Relaxed surfaces of AlV2Mn3 (P-3m1)

Miller indices refer to the conventional cell with roughly a = 4.3 Å, c = 5.2 Å. A slab's termination, or an adsorbate's site, needn't be the most stable one. Unless it was free, the lattice is the bulk crystal's, which may come from another functional.

A (01-11) slab (4 Al, 12 Mn and 8 V atoms, net moment 18.9 μB), relaxed in r2SCAN with the first 12 atoms held:
24
Lattice="4.2439 0 0 -2.1219 6.3765 0 0 0 25.1369" pbc="T T F"
Mn 2.122 4.288 10.283
Mn 0 6.366 10.317
Mn 0 2.067 10.351
V 2.122 2.156 11.787
Al 0 4.237 11.819
V 2.122 6.318 11.85
Mn 2.122 0.03 13.287
Mn 0 2.108 13.32
Mn 2.122 4.186 13.354
V 0 4.274 14.791
Al 2.122 6.355 14.822
V 2.122 2.06 14.853
Mn 0 2.121 7.226
Mn 2.122 4.278 7.275
Mn 0 6.326 7.265
V 0 0.051 8.769
Al 2.122 2.118 8.813
V 0 4.186 8.809
Mn 0 2.147 16.275
Mn 2.122 4.243 16.381
Mn 0 6.286 16.404
V 0 0.126 17.794
Al 2.122 2.092 17.835
V 0 4.045 17.836

A (10-12) slab (5 Al, 15 Mn and 10 V atoms, net moment 24.9 μB), relaxed in r2SCAN:
30
Lattice="4.2439 0 0 0 9.0102 0 0 0 23.1571" pbc="T T F"
Mn 2.122 1.481 7.31
V 0 5.961 7.279
V 0 0.039 7.367
Al 0 3.017 7.358
Mn 2.122 4.578 7.411
Mn 2.122 7.484 7.358
V 2.122 2.98 9.384
Mn 0 7.497 9.403
Al 2.122 0.006 9.478
Mn 0 1.521 9.499
Mn 0 4.544 9.463
V 2.122 6.056 9.509
Mn 2.122 4.491 11.513
V 0 9 11.543
Mn 2.122 1.522 11.579
V 0 3.054 11.614
Al 0 6.027 11.579
Mn 2.122 7.563 11.644
V 2.122 5.998 13.648
Mn 0 1.523 13.658
Al 2.122 3.037 13.679
Mn 0 7.51 13.694
V 2.122 0.063 13.773
Mn 0 4.557 13.754
Mn 2.122 7.476 15.746
Al 0 0.027 15.799
Mn 2.122 1.563 15.847
V 0 3.005 15.79
Mn 2.122 4.57 15.799
V 0 6.093 15.879

A (11-20) slab (5 Al, 15 Mn and 10 V atoms, net moment 23.9 μB), relaxed in r2SCAN:
30
Lattice="5.2108 0 0 0 7.3506 0 0 0 23.0478" pbc="T T F"
Al 0 0 7.318
Mn 2.605 0 7.336
Mn 0.982 2.441 7.297
V 3.567 2.423 7.285
V 1.644 4.928 7.285
Mn 4.229 4.909 7.297
V 1.674 1.222 9.41
Mn 4.266 1.243 9.425
Al 0 3.675 9.41
Mn 2.605 3.675 9.372
Mn 0.945 6.107 9.425
V 3.536 6.128 9.41
Al 0 0 11.524
Mn 2.605 0 11.524
Mn 0.923 2.446 11.524
V 3.522 2.455 11.524
V 1.689 4.896 11.524
Mn 4.288 4.905 11.524
V 1.674 1.222 13.638
Mn 4.266 1.243 13.622
Al 0 3.675 13.638
Mn 0.945 6.107 13.622
V 3.536 6.128 13.638
Mn 2.605 3.675 13.676
Al 0 0 15.73
Mn 2.605 0 15.712
Mn 0.982 2.441 15.751
V 3.567 2.423 15.763
V 1.644 4.928 15.763
Mn 4.229 4.909 15.751

A (0001) slab (2 Al, 6 Mn and 4 V atoms, net moment 10 μB), relaxed in r2SCAN with the first 6 atoms held:
12
Lattice="4.2439 0 0 -2.1219 3.6753 0 0 0 24.0548" pbc="T T F"
V 2.122 1.225 9.882
Mn 0 2.45 10.637
Al 0 0 11.564
Mn 2.122 1.225 12.491
V 0 2.45 13.246
Mn 0 0 14.169
Mn 2.122 1.225 7.289
V 0 2.45 8.104
Mn 0 0 8.886
V 2.122 1.225 15.267
Mn 0 2.45 15.771
Al 0 0 16.659

A (10-11) slab (8 Al, 24 Mn and 16 V atoms, net moment 38.3 μB), relaxed in r2SCAN:
48
Lattice="4.2439 0 0 0 12.7531 0 0 0 26.5736" pbc="T T F"
Mn 0 2.026 7.333
V 2.122 0.583 7.796
V 0 7.27 7.878
Mn 2.122 5.785 8.319
Mn 0 12.06 8.365
Al 0 4.301 8.799
Al 2.122 10.55 8.774
Mn 2.122 2.785 9.19
Mn 0 9.199 9.398
V 0 1.469 9.824
V 2.122 7.884 9.82
Mn 0 6.45 10.249
Mn 2.122 0.014 10.274
V 2.122 4.936 10.713
V 0 11.301 10.763
Mn 0 3.616 11.338
Mn 2.122 9.978 11.348
Al 2.122 2.139 11.764
Al 0 8.51 11.846
Mn 2.122 7.049 12.224
Mn 0 0.674 12.255
V 0 5.735 12.802
V 2.122 12.105 12.829
Mn 2.122 4.267 13.261
Mn 0 10.648 13.312
V 0 2.81 13.745
V 2.122 9.18 13.772
Mn 2.122 1.487 14.319
Mn 0 7.865 14.349
Al 2.122 6.404 14.728
Al 0 0.022 14.809
Mn 0 4.936 15.225
Mn 2.122 11.299 15.235
V 2.122 3.614 15.811
V 0 9.978 15.861
Mn 0 2.147 16.3
Mn 2.122 8.464 16.324
V 2.122 0.693 16.75
V 0 7.03 16.753
Mn 2.122 5.715 17.175
Mn 0 12.129 17.384
Al 0 4.364 17.799
Al 2.122 10.613 17.775
Mn 2.122 2.854 18.209
Mn 0 9.129 18.254
V 2.122 7.645 18.695
V 0 1.578 18.778
Mn 2.122 0.135 19.241

A (10-13) slab (14 Al, 42 Mn and 28 V atoms, net moment 69 μB), relaxed in r2SCAN:
84
Lattice="4.2439 0 0 0 24.3905 0 0 0 25.5527" pbc="T T F"
Al 0 0.098 7.345
Mn 2.122 1.591 7.598
V 0 2.954 7.685
Mn 0 13.591 7.713
V 2.122 15.131 7.807
Mn 2.122 4.444 8.069
Mn 0 16.561 8.121
V 0 5.97 8.355
V 2.122 18.118 8.376
Mn 2.122 7.406 8.566
Mn 0 19.524 8.59
Al 0 8.91 8.912
Al 2.122 21.038 8.87
Mn 2.122 10.467 9.144
Mn 0 22.575 9.184
V 2.122 23.97 9.158
V 0 11.78 9.472
Mn 0 1.15 9.622
Mn 2.122 13.257 9.598
V 2.122 2.635 9.916
V 0 14.778 10
Mn 0 4.078 10.078
Mn 2.122 16.205 10.116
Al 2.122 5.564 10.431
Al 0 17.695 10.473
Mn 0 7.05 10.733
Mn 2.122 19.191 10.729
V 2.122 8.5 10.872
V 0 20.661 10.856
Mn 2.122 22.2 11.187
Mn 0 9.989 11.271
V 0 23.69 11.454
Mn 2.122 0.731 11.622
V 2.122 11.479 11.585
Mn 0 12.906 11.744
Al 0 2.244 11.952
Al 2.122 14.393 12.007
Mn 2.122 3.74 12.289
Mn 0 15.894 12.353
V 0 5.167 12.458
V 2.122 17.344 12.49
Mn 2.122 6.663 12.776
Mn 0 18.858 12.776
V 0 8.158 13.095
V 2.122 20.372 13.063
Mn 0 21.822 13.2
Mn 2.122 9.586 13.263
Al 2.122 23.323 13.546
Al 0 11.081 13.601
Mn 0 0.419 13.808
Mn 2.122 12.594 13.93
V 2.122 1.847 13.968
V 0 14.026 14.099
Mn 0 3.336 14.282
Mn 2.122 15.515 14.366
V 2.122 4.825 14.681
V 0 17.055 14.697
Mn 0 6.275 14.82
Mn 2.122 18.525 14.823
Al 2.122 7.761 15.122
Al 0 20.02 15.079
Mn 2.122 21.511 15.436
Mn 0 9.248 15.474
V 2.122 10.69 15.636
V 0 22.938 15.553
Mn 0 12.176 15.93
Mn 2.122 0.069 15.955
V 0 1.545 16.081
Mn 2.122 2.858 16.409
V 2.122 13.746 16.395
Mn 0 15.14 16.369
Al 0 4.415 16.641
Al 2.122 16.678 16.683
Mn 2.122 5.919 16.986
Mn 0 18.192 16.963
V 0 7.355 17.198
V 2.122 19.597 17.177
Mn 0 21.155 17.432
Mn 2.122 8.882 17.484
V 2.122 22.585 17.745
Mn 0 24.124 17.84
V 0 10.371 17.868
Mn 2.122 11.734 17.954
Al 0 13.227 18.207

A (01-12) slab (5 Al, 15 Mn and 10 V atoms, net moment 23.6 μB), relaxed in r2SCAN:
30
Lattice="4.2439 0 0 0 9.0102 0 0 0 24.3901" pbc="T T F"
Mn 0 6.308 7.216
V 2.122 1.702 7.342
Mn 2.122 4.427 7.865
Al 0 8.924 7.953
V 2.122 7.069 8.536
Mn 0 2.466 8.585
Mn 2.122 0.481 9.411
V 0 4.948 9.387
Al 2.122 2.995 10.079
Mn 0 7.497 10.078
V 0 1.02 10.741
Mn 2.122 5.541 10.711
Mn 0 3.461 11.525
V 2.122 7.967 11.533
Mn 2.122 1.492 12.195
Al 0 5.997 12.195
V 2.122 4.026 12.857
Mn 0 8.532 12.865
V 0 1.963 13.649
Mn 2.122 6.453 13.679
Mn 0 4.496 14.312
Al 2.122 8.998 14.311
Mn 2.122 2.503 14.979
V 0 7.046 15.003
Mn 0 0.517 15.806
V 2.122 4.924 15.854
Al 0 3.07 16.437
Mn 2.122 7.567 16.525
V 2.122 1.281 17.049
Mn 0 5.685 17.174

A (02-21) slab (12 Al, 36 Mn and 24 V atoms, net moment 57.5 μB), relaxed in r2SCAN:
72
Lattice="4.2439 0 0 0 22.1013 0 0 0 24.9583" pbc="T T F"
Mn 0 2.606 7.244
V 0 9.297 7.629
V 2.122 20.333 7.633
Mn 2.122 4.495 7.804
Mn 0 15.682 7.82
Al 0 0.058 8.174
Al 2.122 11.088 8.168
Mn 0 6.661 8.361
Mn 2.122 17.733 8.4
V 2.122 1.96 8.656
V 0 12.998 8.675
Mn 2.122 8.616 9.007
Mn 0 19.693 9.01
V 0 4.175 9.273
V 2.122 15.237 9.256
Mn 0 10.586 9.627
Mn 2.122 21.626 9.631
Al 2.122 6.145 9.894
Al 0 17.236 9.929
Mn 2.122 12.75 10.129
Mn 0 1.703 10.157
V 0 8.134 10.478
V 2.122 19.198 10.488
Mn 2.122 3.668 10.729
Mn 0 14.717 10.696
V 2.122 10.269 11.03
V 0 21.335 11.029
Mn 2.122 16.708 11.349
Mn 0 5.67 11.357
Al 2.122 1.212 11.614
Al 0 12.269 11.621
Mn 2.122 7.82 11.884
Mn 0 18.893 11.899
V 0 3.216 12.211
V 2.122 14.258 12.205
Mn 0 9.813 12.478
Mn 2.122 20.87 12.48
V 2.122 5.365 12.748
V 0 16.424 12.753
Mn 0 0.761 13.074
Mn 2.122 11.789 13.06
Al 0 7.369 13.344
Al 2.122 18.414 13.337
Mn 2.122 2.912 13.601
Mn 0 13.974 13.609
V 2.122 9.348 13.93
V 0 20.414 13.928
Mn 0 4.913 14.229
Mn 2.122 15.965 14.262
V 2.122 0.447 14.481
V 0 11.484 14.47
Mn 2.122 6.879 14.801
Mn 0 17.933 14.829
Al 2.122 13.447 15.029
Al 0 2.436 15.064
Mn 0 9.056 15.328
Mn 2.122 20.096 15.331
V 2.122 4.406 15.685
V 0 15.445 15.702
Mn 2.122 10.99 15.949
Mn 0 22.067 15.951
V 0 6.621 16.302
V 2.122 17.685 16.283
Mn 2.122 1.92 16.598
Mn 0 12.949 16.558
Al 2.122 8.523 16.785
Al 0 19.595 16.79
Mn 2.122 15 17.139
Mn 0 4.086 17.154
V 0 10.349 17.325
V 2.122 21.386 17.329
Mn 2.122 5.975 17.714
